Relaxed structures: I4/mcm Fe2B(001) on Pm-3m AuZn(100)

2 cells of Fe2B(001) on 5 of AuZn(100), with [110] along [012]; the film is strained by −2.3% and −2.3% in the plane and +2.5% along its normal. The learned potential PET-MAD placed the film on the substrate, for up to three pairs of terminations. DFT then relaxed up to 6 Å on each side of the interface, with the rest of the substrate held and the rest of the film rigid, and the same atoms of each slab alone.

The interface (20 Au, 24 B, 48 Fe and 20 Zn atoms), relaxed in r2SCAN+rVV10:
112
Lattice="3.1399 6.2797 0 -6.2797 3.1399 0 0 0 38.4" pbc="T T F"
Au -3.144 3.137 6.732
Au -0.004 3.137 6.732
Au -3.144 6.277 6.732
Au -0.004 6.277 6.732
Au 3.136 6.277 6.732
Zn -1.573 1.57 8.144
Zn -4.713 4.71 8.144
Zn -1.573 4.71 8.144
Zn 1.567 4.71 8.144
Zn -1.573 7.85 8.144
Au 0.002 0.003 9.8
Au -3.138 3.143 9.8
Au 0.002 3.143 9.8
Au -3.138 6.283 9.8
Au 0.002 6.283 9.8
Zn -1.57 1.573 11.345
Zn -4.71 4.713 11.345
Zn -1.57 4.713 11.345
Zn 1.57 4.713 11.345
Zn -1.57 7.852 11.345
Au -6.275 3.141 12.867
Au -3.141 3.142 12.887
Au -0.003 3.143 12.867
Au -3.141 6.28 12.865
Au 0.001 6.284 12.866
Zn -1.568 1.562 14.469
Zn -4.711 4.719 14.472
Zn -1.568 4.722 14.468
Zn 1.574 4.713 14.453
Zn -1.576 7.846 14.473
Au -3.138 3.143 15.958
Au 0.041 3.135 15.991
Au -0.008 6.234 16.008
Au -3.131 6.328 16.015
Au 3.095 6.291 16.009
Zn -1.72 1.554 17.52
Zn -1.547 4.557 17.522
Zn -4.566 4.733 17.517
Zn -1.586 8.003 17.521
Zn 1.565 4.708 17.634
B -0.001 1.571 18.903
B -1.57 6.28 18.902
Fe -1.389 2.884 19.693
Fe 1.282 2.988 19.675
Fe -4.891 3.397 19.691
Fe -2.884 4.892 19.692
Fe -0.153 4.998 19.675
Fe 1.856 6.432 19.674
Fe -2.988 7.563 19.673
Fe -0.257 7.668 19.693
B -0.001 1.57 20.711
B -1.571 6.28 20.711
B -3.141 3.141 20.911
B 1.569 4.71 20.939
Fe -1.802 1.817 21.867
Fe 0.248 3.364 21.864
Fe -4.479 4.463 21.866
Fe -1.818 4.479 21.866
Fe 0.222 6.032 21.864
Fe 2.891 6.057 21.864
Fe -3.364 6.528 21.864
Fe -1.324 8.082 21.867
B -3.14 3.14 22.873
B 1.569 4.71 22.873
B -0.001 1.57 23.031
B -1.571 6.28 23.031
Fe -1.324 2.887 24.02
Fe 1.317 2.893 24.017
Fe -4.957 3.394 24.02
Fe -2.887 4.957 24.02
Fe -0.248 4.962 24.017
Fe 1.821 6.527 24.017
Fe -2.893 7.598 24.017
Fe -0.254 7.603 24.02
B -0.001 1.57 25.091
B -3.14 3.14 25.091
B 1.569 4.71 25.091
B -1.571 6.28 25.091
Fe -1.831 1.834 26.174
Fe 0.263 3.401 26.174
Fe -4.45 4.446 26.174
Fe -1.834 4.45 26.174
Fe 0.26 6.016 26.174
Fe 2.875 6.019 26.174
Fe -3.401 6.544 26.174
Fe -1.307 8.111 26.174
B -0.001 1.57 27.257
B -3.14 3.14 27.257
B 1.569 4.71 27.257
B -1.571 6.28 27.257
Fe -1.31 2.876 28.34
Fe 1.305 2.88 28.34
Fe -4.971 3.404 28.34
Fe -2.877 4.971 28.34
Fe -0.261 4.974 28.34
Fe 1.833 6.541 28.34
Fe -2.88 7.586 28.34
Fe -0.265 7.589 28.34
B -0.001 1.57 29.423
B -3.14 3.14 29.423
B 1.569 4.71 29.423
B -1.571 6.28 29.423
Fe -1.831 1.834 30.506
Fe 0.263 3.401 30.506
Fe -4.45 4.446 30.506
Fe -1.834 4.45 30.506
Fe 0.26 6.016 30.506
Fe 2.875 6.019 30.506
Fe -3.401 6.544 30.506
Fe -1.307 8.111 30.506
B -3.14 3.14 31.59
B 1.569 4.71 31.59

The strained slab of I4/mcm Fe2B(001) alone (24 B and 48 Fe atoms), relaxed in r2SCAN+rVV10:
72
Lattice="3.1399 6.2797 0 -6.2797 3.1399 0 0 0 26.88" pbc="T T F"
B 0 1.568 7.306
B -1.57 6.278 7.306
Fe -1.376 2.86 8.044
Fe 1.292 2.944 8.043
Fe -4.904 3.416 8.044
Fe -2.861 4.902 8.043
Fe -0.194 4.986 8.044
Fe 1.848 6.472 8.043
Fe -2.946 7.57 8.044
Fe -0.278 7.654 8.043
B 0 1.568 9.105
B -1.57 6.278 9.105
B -3.14 3.138 9.228
B 1.57 4.708 9.228
Fe -1.809 1.82 10.214
Fe 0.251 3.377 10.214
Fe -4.471 4.457 10.214
Fe -1.821 4.469 10.214
Fe 0.239 6.027 10.214
Fe 2.889 6.039 10.214
Fe -3.379 6.529 10.214
Fe -1.319 8.087 10.214
B -3.14 3.138 11.219
B 1.57 4.708 11.219
B 0 1.569 11.342
B -1.57 6.278 11.342
Fe -1.319 2.882 12.364
Fe 1.313 2.887 12.364
Fe -4.961 3.395 12.364
Fe -2.883 4.96 12.364
Fe -0.251 4.965 12.364
Fe 1.827 6.529 12.364
Fe -2.889 7.592 12.364
Fe -0.257 7.597 12.364
B 0 1.569 13.44
B -3.14 3.139 13.44
B 1.57 4.709 13.44
B -1.57 6.279 13.44
Fe -1.83 1.833 14.523
Fe 0.264 3.399 14.523
Fe -4.449 4.445 14.523
Fe -1.834 4.448 14.523
Fe 0.261 6.015 14.523
Fe 2.876 6.018 14.523
Fe -3.4 6.542 14.523
Fe -1.306 8.109 14.523
B 0 1.569 15.606
B -3.14 3.139 15.606
B 1.57 4.709 15.606
B -1.57 6.279 15.606
Fe -1.309 2.875 16.689
Fe 1.306 2.878 16.689
Fe -4.97 3.403 16.689
Fe -2.876 4.969 16.689
Fe -0.26 4.973 16.689
Fe 1.834 6.539 16.689
Fe -2.879 7.585 16.689
Fe -0.264 7.588 16.689
B 0 1.569 17.772
B -3.14 3.139 17.772
B 1.57 4.709 17.772
B -1.57 6.279 17.772
Fe -1.83 1.833 18.855
Fe 0.264 3.399 18.855
Fe -4.449 4.445 18.855
Fe -1.834 4.448 18.855
Fe 0.261 6.015 18.855
Fe 2.876 6.018 18.855
Fe -3.4 6.542 18.855
Fe -1.306 8.109 18.855
B -3.14 3.139 19.938
B 1.57 4.709 19.938

The interface (20 Au, 24 B, 48 Fe and 20 Zn atoms), relaxed in r2SCAN+rVV10:
112
Lattice="3.1399 6.2797 0 -6.2797 3.1399 0 0 0 38.4" pbc="T T F"
Au -3.144 3.137 7.135
Au -0.004 3.137 7.135
Au -3.144 6.277 7.135
Au -0.004 6.277 7.135
Au 3.136 6.277 7.135
Zn -1.573 1.57 8.547
Zn -4.713 4.71 8.547
Zn -1.573 4.71 8.547
Zn 1.567 4.71 8.547
Zn -1.573 7.85 8.547
Au 0.002 0.003 10.203
Au -3.138 3.143 10.203
Au 0.002 3.143 10.203
Au -3.138 6.283 10.203
Au 0.002 6.283 10.203
Zn -1.57 1.573 11.747
Zn -4.71 4.713 11.747
Zn -1.57 4.713 11.747
Zn 1.57 4.713 11.747
Zn -1.57 7.852 11.747
Au -6.234 3.165 13.232
Au -0.013 6.309 13.238
Au -3.194 3.112 13.284
Au 0.041 3.143 13.29
Au -3.159 6.288 13.256
Zn -1.725 4.696 14.746
Zn 1.743 4.797 14.819
Zn -1.431 1.454 14.852
Zn -1.736 7.983 14.996
Zn -4.811 4.47 15.137
Au -0.048 6.16 16.056
Au 0.038 3.213 16.188
Au -2.962 2.997 16.332
Au -3.224 6.324 16.412
Au -2.393 9.044 17.53
Zn -1.507 5.022 18.006
Zn 1.49 4.971 18.039
Zn -4.895 5.247 18.175
Zn -0.325 7.282 18.235
Zn -1.35 2.439 18.253
B 0.029 3.733 19.476
B -3.12 5.319 19.509
B 1.589 6.933 19.513
B -1.531 8.507 19.525
Fe 0.3 5.579 20.315
Fe -4.421 6.642 20.341
Fe -1.814 6.648 20.322
Fe -3.372 8.753 20.276
Fe -0.22 1.927 20.397
Fe -2.848 1.964 20.41
Fe -4.407 4.023 20.375
Fe -1.791 4.054 20.356
B 0.028 3.764 21.446
B -3.11 5.338 21.439
B 1.595 6.899 21.43
B -1.555 8.472 21.434
Fe -1.281 2.455 22.521
Fe -5.999 3.497 22.494
Fe -3.38 3.504 22.51
Fe -1.283 5.07 22.507
Fe 1.331 5.079 22.497
Fe -4.941 5.602 22.514
Fe -2.851 7.166 22.489
Fe -0.237 7.163 22.513
B 0.028 3.767 23.599
B -3.111 5.337 23.599
B 1.598 6.904 23.604
B -1.547 8.475 23.598
Fe -2.853 1.932 24.66
Fe -0.237 1.936 24.66
Fe -4.419 4.027 24.66
Fe -1.804 4.03 24.66
Fe 0.291 5.597 24.66
Fe -4.422 6.642 24.66
Fe -1.807 6.645 24.66
Fe -3.374 8.74 24.66
B 0.027 3.766 25.743
B -3.113 5.336 25.743
B 1.597 6.906 25.743
B -1.543 8.476 25.743
Fe -1.279 2.457 26.826
Fe -5.992 3.502 26.826
Fe -3.377 3.506 26.826
Fe -1.283 5.072 26.826
Fe 1.333 5.075 26.826
Fe -4.944 5.6 26.826
Fe -2.849 7.167 26.826
Fe -0.234 7.17 26.826
B 0.027 3.766 27.909
B -3.113 5.336 27.909
B 1.597 6.906 27.909
B -1.543 8.476 27.909
Fe -2.853 1.932 28.992
Fe -0.237 1.936 28.992
Fe -4.419 4.027 28.992
Fe -1.804 4.03 28.992
Fe 0.291 5.597 28.992
Fe -4.422 6.642 28.992
Fe -1.807 6.645 28.992
Fe -3.374 8.74 28.992
B 0.027 3.766 30.075
B -3.113 5.336 30.075
B 1.597 6.906 30.075
B -1.543 8.476 30.075
Fe -1.279 2.457 31.158
Fe -5.992 3.502 31.158
Fe -3.377 3.506 31.158
Fe -1.283 5.072 31.158
Fe 1.333 5.075 31.158
Fe -4.944 5.6 31.158
Fe -2.849 7.167 31.158
Fe -0.234 7.17 31.158

The strained slab of I4/mcm Fe2B(001) alone (24 B and 48 Fe atoms), relaxed in r2SCAN+rVV10:
72
Lattice="3.1399 6.2797 0 -6.2797 3.1399 0 0 0 25.6" pbc="T T F"
B 0.035 3.764 7.192
B -3.105 5.335 7.192
B 1.605 6.904 7.192
B -1.535 8.474 7.192
Fe -2.849 1.922 7.915
Fe -0.238 1.939 7.915
Fe -4.402 4.021 7.915
Fe -1.791 4.038 7.915
Fe 0.308 5.59 7.915
Fe -4.419 6.631 7.915
Fe -1.808 6.648 7.915
Fe -3.361 8.747 7.915
B 0.035 3.765 9.069
B -3.105 5.335 9.069
B 1.605 6.905 9.069
B -1.535 8.475 9.069
Fe -1.273 2.456 10.1
Fe -5.984 3.502 10.1
Fe -3.367 3.504 10.1
Fe -1.274 5.072 10.1
Fe 1.342 5.073 10.1
Fe -4.936 5.597 10.1
Fe -2.842 7.166 10.1
Fe -0.226 7.167 10.1
B 0.035 3.765 11.181
B -3.105 5.335 11.181
B 1.605 6.905 11.181
B -1.535 8.475 11.181
Fe -2.844 1.931 12.258
Fe -0.229 1.934 12.258
Fe -4.411 4.025 12.258
Fe -1.796 4.029 12.258
Fe 0.299 5.595 12.258
Fe -4.414 6.641 12.258
Fe -1.799 6.644 12.258
Fe -3.366 8.739 12.258
B 0.035 3.765 13.341
B -3.105 5.335 13.341
B 1.605 6.905 13.341
B -1.535 8.475 13.341
Fe -1.271 2.455 14.425
Fe -5.984 3.501 14.425
Fe -3.369 3.504 14.425
Fe -1.275 5.071 14.425
Fe 1.341 5.074 14.425
Fe -4.935 5.599 14.425
Fe -2.841 7.165 14.425
Fe -0.226 7.168 14.425
B 0.035 3.765 15.508
B -3.105 5.335 15.508
B 1.605 6.905 15.508
B -1.535 8.475 15.508
Fe -2.844 1.931 16.591
Fe -0.229 1.934 16.591
Fe -4.411 4.025 16.591
Fe -1.796 4.029 16.591
Fe 0.299 5.595 16.591
Fe -4.414 6.641 16.591
Fe -1.799 6.644 16.591
Fe -3.366 8.739 16.591
B 0.035 3.765 17.674
B -3.105 5.335 17.674
B 1.605 6.905 17.674
B -1.535 8.475 17.674
Fe -1.271 2.455 18.757
Fe -5.984 3.501 18.757
Fe -3.369 3.504 18.757
Fe -1.275 5.071 18.757
Fe 1.341 5.074 18.757
Fe -4.935 5.599 18.757
Fe -2.841 7.165 18.757
Fe -0.226 7.168 18.757

The interface (20 Au, 24 B, 48 Fe and 20 Zn atoms), relaxed in r2SCAN+rVV10:
112
Lattice="3.1399 6.2797 0 -6.2797 3.1399 0 0 0 38.4" pbc="T T F"
Zn -1.574 1.569 6.765
Zn -4.714 4.709 6.765
Zn -1.574 4.709 6.765
Zn 1.566 4.709 6.765
Zn -1.574 7.849 6.765
Au -3.143 3.138 8.138
Au -0.003 3.138 8.138
Au -3.143 6.277 8.138
Au -0.003 6.277 8.138
Au 3.137 6.277 8.138
Zn -1.572 1.57 9.752
Zn -4.711 4.709 9.752
Zn -1.572 4.709 9.752
Zn 1.568 4.709 9.752
Zn -1.572 7.849 9.752
Au -3.142 3.137 11.286
Au -0.002 3.137 11.286
Au -3.142 6.277 11.286
Au -0.002 6.277 11.286
Au 3.138 6.277 11.286
Zn -1.574 1.561 12.84
Zn -4.71 4.716 12.841
Zn -1.564 4.708 12.842
Zn -1.582 7.851 12.841
Zn 1.566 4.71 12.861
Au -3.143 3.139 14.401
Au -0.017 3.123 14.411
Au -6.27 3.159 14.411
Au -3.128 6.267 14.411
Au -0.02 6.298 14.412
Zn 1.565 4.713 15.823
Zn -1.572 1.608 15.926
Zn -4.715 4.676 15.924
Zn -1.609 4.713 15.922
Zn -1.541 7.851 15.924
Au 0 3.246 17.396
Au -3.246 6.287 17.395
Au 0.095 6.279 17.395
Au -3.15 9.322 17.396
Au -3.145 3.144 17.525
B -0.006 1.575 18.861
B -1.576 6.285 18.861
Fe -1.43 2.878 19.669
Fe 1.338 2.961 19.684
Fe -4.862 3.412 19.669
Fe -2.88 4.86 19.669
Fe -0.19 4.94 19.684
Fe 1.789 6.468 19.683
Fe -2.963 7.629 19.683
Fe -0.273 7.709 19.669
B -0.007 1.575 20.659
B -1.577 6.285 20.659
B -3.146 3.145 20.948
B 1.563 4.715 20.909
Fe -1.793 1.818 21.854
Fe 0.238 3.371 21.853
Fe -4.5 4.472 21.854
Fe -1.82 4.498 21.854
Fe 0.219 6.041 21.853
Fe 2.889 6.059 21.852
Fe -3.372 6.53 21.852
Fe -1.334 8.072 21.854
B -3.147 3.145 22.862
B 1.563 4.715 22.855
B -0.007 1.575 23.033
B -1.577 6.285 23.033
Fe -1.331 2.893 24.011
Fe 1.31 2.9 24.011
Fe -4.963 3.398 24.011
Fe -2.895 4.961 24.011
Fe -0.252 4.968 24.011
Fe 1.816 6.53 24.011
Fe -2.902 7.602 24.011
Fe -0.259 7.609 24.011
B -0.007 1.575 25.086
B -3.147 3.145 25.086
B 1.563 4.715 25.086
B -1.577 6.285 25.086
Fe -1.837 1.839 26.169
Fe 0.257 3.406 26.169
Fe -4.456 4.451 26.169
Fe -1.841 4.455 26.169
Fe 0.254 6.021 26.169
Fe 2.869 6.025 26.169
Fe -3.407 6.549 26.169
Fe -1.313 8.116 26.169
B -0.007 1.575 27.252
B -3.147 3.145 27.252
B 1.563 4.715 27.252
B -1.577 6.285 27.252
Fe -1.316 2.881 28.335
Fe 1.299 2.885 28.335
Fe -4.977 3.409 28.335
Fe -2.883 4.976 28.335
Fe -0.267 4.979 28.335
Fe 1.827 6.546 28.335
Fe -2.886 7.591 28.335
Fe -0.271 7.595 28.335
B -0.007 1.575 29.418
B -3.147 3.145 29.418
B 1.563 4.715 29.418
B -1.577 6.285 29.418
Fe -1.837 1.839 30.501
Fe 0.257 3.406 30.501
Fe -4.456 4.451 30.501
Fe -1.841 4.455 30.501
Fe 0.254 6.021 30.501
Fe 2.869 6.025 30.501
Fe -3.407 6.549 30.501
Fe -1.313 8.116 30.501
B -3.147 3.145 31.584
B 1.563 4.715 31.584
